Relaxed structures: Fm-3m Al(110) on Pm-3m RuAl(110)

9 cells of Al(110) on 8 of RuAl(110), with [1-10] along [1-10]; the film is strained by −0.2% and −0.2% in the plane and +0.4% along its normal. The learned potential PET-MAD placed the film on the substrate, for up to three pairs of terminations. DFT then relaxed up to 6 Å on each side of the interface, with the rest of the substrate held and the rest of the film rigid, and the same atoms of each slab alone.

The interface (Al129Ru48), relaxed in r2SCAN+rVV10:
177
Lattice="0 8.4249 0 -11.9146 0 0 0 0 38.4" pbc="T T F"
Ru -11.911 2.103 7.276
Ru -8.933 2.103 7.276
Ru -5.954 2.103 7.276
Ru -2.975 2.103 7.276
Al -10.422 4.21 7.31
Al -7.444 4.21 7.31
Al -4.465 4.21 7.31
Al -1.486 4.21 7.31
Ru -11.911 6.316 7.276
Ru -8.933 6.316 7.276
Ru -5.954 6.316 7.276
Ru -2.975 6.316 7.276
Al -10.422 8.422 7.31
Al -7.444 8.422 7.31
Al -4.465 8.422 7.31
Al -1.486 8.422 7.31
Al -10.423 2.102 9.348
Al -7.445 2.102 9.348
Al -4.466 2.102 9.348
Al -1.487 2.102 9.348
Al -10.423 6.315 9.348
Al -7.445 6.315 9.348
Al -4.466 6.315 9.348
Al -1.487 6.315 9.348
Ru -11.913 4.208 9.382
Ru -8.934 4.208 9.382
Ru -5.955 4.208 9.382
Ru -2.977 4.208 9.382
Ru -11.913 8.421 9.382
Ru -8.934 8.421 9.382
Ru -5.955 8.421 9.382
Ru -2.977 8.421 9.382
Ru -11.913 2.105 11.451
Ru -8.934 2.105 11.451
Ru -5.956 2.105 11.451
Ru -2.977 2.105 11.451
Al -10.424 4.211 11.467
Al -7.445 4.211 11.467
Al -4.467 4.211 11.467
Al -1.488 4.211 11.467
Ru -11.913 6.317 11.451
Ru -8.934 6.317 11.451
Ru -5.956 6.317 11.451
Ru -2.977 6.317 11.451
Al -10.424 8.423 11.467
Al -7.445 8.423 11.467
Al -4.467 8.423 11.467
Al -1.488 8.423 11.467
Al -10.43 2.105 13.52
Al -7.413 2.105 13.528
Al -4.468 2.105 13.525
Al -1.504 2.105 13.513
Al -10.415 6.318 13.549
Ru -8.926 4.216 13.553
Ru -5.944 4.221 13.571
Ru -2.982 4.214 13.593
Ru -0.006 4.22 13.561
Al -7.424 6.318 13.55
Al -4.458 6.318 13.574
Al -1.515 6.318 13.551
Ru -8.926 8.419 13.553
Ru -5.944 8.414 13.57
Ru -2.982 8.421 13.593
Ru -0.006 8.415 13.561
Ru -8.915 2.106 15.564
Ru -5.91 2.106 15.635
Ru -2.987 2.106 15.625
Ru -0.041 2.106 15.584
Ru -8.899 6.318 15.633
Ru -0.018 6.318 15.63
Al -10.422 4.216 15.651
Al -7.414 4.213 15.679
Al -4.458 4.225 15.745
Al -1.506 4.221 15.718
Ru -5.946 6.318 15.7
Ru -2.976 6.318 15.719
Al -10.422 8.42 15.651
Al -7.414 8.424 15.678
Al -4.457 8.412 15.745
Al -1.505 8.415 15.718
Al -10.441 2.106 17.462
Al -10.422 6.317 17.534
Al -7.434 2.106 17.555
Al -4.365 2.107 17.648
Al -1.579 2.106 17.587
Al -7.442 6.319 17.712
Al -4.474 6.319 17.688
Al -1.457 6.321 17.67
Ru -8.91 0.065 17.845
Ru -8.91 4.148 17.846
Ru 0.001 0.073 17.88
Ru -0.001 4.139 17.882
Ru -5.945 0.093 17.964
Ru -5.944 4.119 17.967
Ru -2.957 4.222 18.241
Ru -2.958 8.421 18.243
Al -9.146 2.106 19.707
Al -0.141 2.113 19.725
Al -10.278 4.791 19.671
Al -10.275 7.841 19.669
Al -5.811 2.108 19.852
Al -7.535 4.334 19.899
Al -1.055 4.882 19.946
Al -1.053 7.766 19.948
Al -7.534 8.307 19.897
Al -4.817 4.908 19.955
Al -4.82 7.731 19.954
Al -2.958 0.807 20.961
Al -2.953 3.432 20.991
Al -2.891 6.327 21.319
Al -6.717 6.322 21.489
Al -10.947 6.318 21.64
Al -10.777 0.786 21.756
Al -10.761 3.416 21.763
Al -7.713 2.111 21.955
Al -4.95 2.112 22.529
Al -1.08 2.109 22.617
Al -8.677 4.828 22.637
Al -8.678 7.823 22.634
Al -4.789 4.845 22.741
Al -4.788 7.807 22.738
Al -1.033 4.846 22.783
Al -1.038 7.798 22.783
Al -6.818 0.742 24.215
Al -2.911 0.746 24.213
Al -6.817 3.484 24.216
Al -2.91 3.479 24.213
Al -6.834 6.326 24.204
Al -2.906 6.325 24.183
Al -10.819 0.716 24.329
Al -10.82 3.515 24.332
Al -10.793 6.328 24.271
Al -8.832 2.114 25.642
Al -4.861 2.114 25.642
Al -0.889 2.114 25.642
Al -8.832 4.922 25.642
Al -4.861 4.922 25.642
Al -0.889 4.922 25.642
Al -8.832 7.73 25.642
Al -4.861 7.73 25.642
Al -0.889 7.73 25.642
Al -10.819 0.707 27.083
Al -6.848 0.707 27.083
Al -2.876 0.707 27.083
Al -10.819 3.515 27.083
Al -6.848 3.515 27.083
Al -2.876 3.515 27.083
Al -10.819 6.323 27.083
Al -6.848 6.323 27.083
Al -2.876 6.323 27.083
Al -8.832 2.108 28.457
Al -4.861 2.108 28.457
Al -0.889 2.108 28.457
Al -8.832 4.916 28.457
Al -4.861 4.916 28.457
Al -0.889 4.916 28.457
Al -8.832 7.725 28.457
Al -4.861 7.725 28.457
Al -0.889 7.725 28.457
Al -10.818 0.698 29.931
Al -6.846 0.698 29.931
Al -2.874 0.698 29.931
Al -10.818 3.506 29.931
Al -6.846 3.506 29.931
Al -2.874 3.506 29.931
Al -10.818 6.314 29.931
Al -6.846 6.314 29.931
Al -2.874 6.314 29.931
Al -8.831 2.099 31.255
Al -4.859 2.099 31.255
Al -0.888 2.099 31.255
Al -8.831 4.908 31.255
Al -4.859 4.908 31.255
Al -0.888 4.908 31.255
Al -8.831 7.716 31.255
Al -4.859 7.716 31.255
Al -0.888 7.716 31.255

The strained slab of Fm-3m Al(110) alone (Al81), relaxed in r2SCAN+rVV10:
81
Lattice="0 8.4249 0 -11.9146 0 0 0 0 25.6" pbc="T T F"
Al -8.803 2.109 7.195
Al -4.832 2.109 7.195
Al -0.86 2.109 7.195
Al -8.803 4.917 7.195
Al -4.832 4.917 7.195
Al -0.86 4.917 7.195
Al -8.803 7.725 7.195
Al -4.832 7.725 7.195
Al -0.86 7.725 7.195
Al -10.789 0.707 8.521
Al -6.818 0.707 8.521
Al -2.846 0.707 8.521
Al -10.789 3.515 8.521
Al -6.818 3.515 8.521
Al -2.846 3.515 8.521
Al -10.789 6.323 8.521
Al -6.818 6.323 8.521
Al -2.846 6.323 8.521
Al -8.803 2.117 9.984
Al -4.832 2.117 9.984
Al -0.86 2.117 9.984
Al -8.803 4.925 9.984
Al -4.832 4.925 9.984
Al -0.86 4.925 9.984
Al -8.803 7.733 9.984
Al -4.832 7.733 9.984
Al -0.86 7.733 9.984
Al -10.789 0.715 11.366
Al -6.817 0.715 11.366
Al -2.846 0.715 11.366
Al -10.789 3.524 11.366
Al -6.817 3.524 11.366
Al -2.846 3.524 11.366
Al -10.789 6.332 11.366
Al -6.817 6.332 11.366
Al -2.846 6.332 11.366
Al -8.802 2.123 12.792
Al -4.83 2.123 12.792
Al -0.859 2.123 12.792
Al -8.802 4.932 12.792
Al -4.83 4.932 12.792
Al -0.859 4.932 12.792
Al -8.802 7.74 12.792
Al -4.83 7.74 12.792
Al -0.859 7.74 12.792
Al -10.789 0.716 14.232
Al -6.817 0.716 14.232
Al -2.846 0.716 14.232
Al -10.789 3.524 14.232
Al -6.817 3.524 14.232
Al -2.846 3.524 14.232
Al -10.789 6.333 14.232
Al -6.817 6.333 14.232
Al -2.846 6.333 14.232
Al -8.802 2.118 15.606
Al -4.83 2.118 15.606
Al -0.859 2.118 15.606
Al -8.802 4.926 15.606
Al -4.83 4.926 15.606
Al -0.859 4.926 15.606
Al -8.802 7.734 15.606
Al -4.83 7.734 15.606
Al -0.859 7.734 15.606
Al -10.787 0.707 17.081
Al -6.816 0.707 17.081
Al -2.844 0.707 17.081
Al -10.787 3.515 17.081
Al -6.816 3.515 17.081
Al -2.844 3.515 17.081
Al -10.787 6.324 17.081
Al -6.816 6.324 17.081
Al -2.844 6.324 17.081
Al -8.801 2.109 18.405
Al -4.829 2.109 18.405
Al -0.858 2.109 18.405
Al -8.801 4.917 18.405
Al -4.829 4.917 18.405
Al -0.858 4.917 18.405
Al -8.801 7.726 18.405
Al -4.829 7.726 18.405
Al -0.858 7.726 18.405
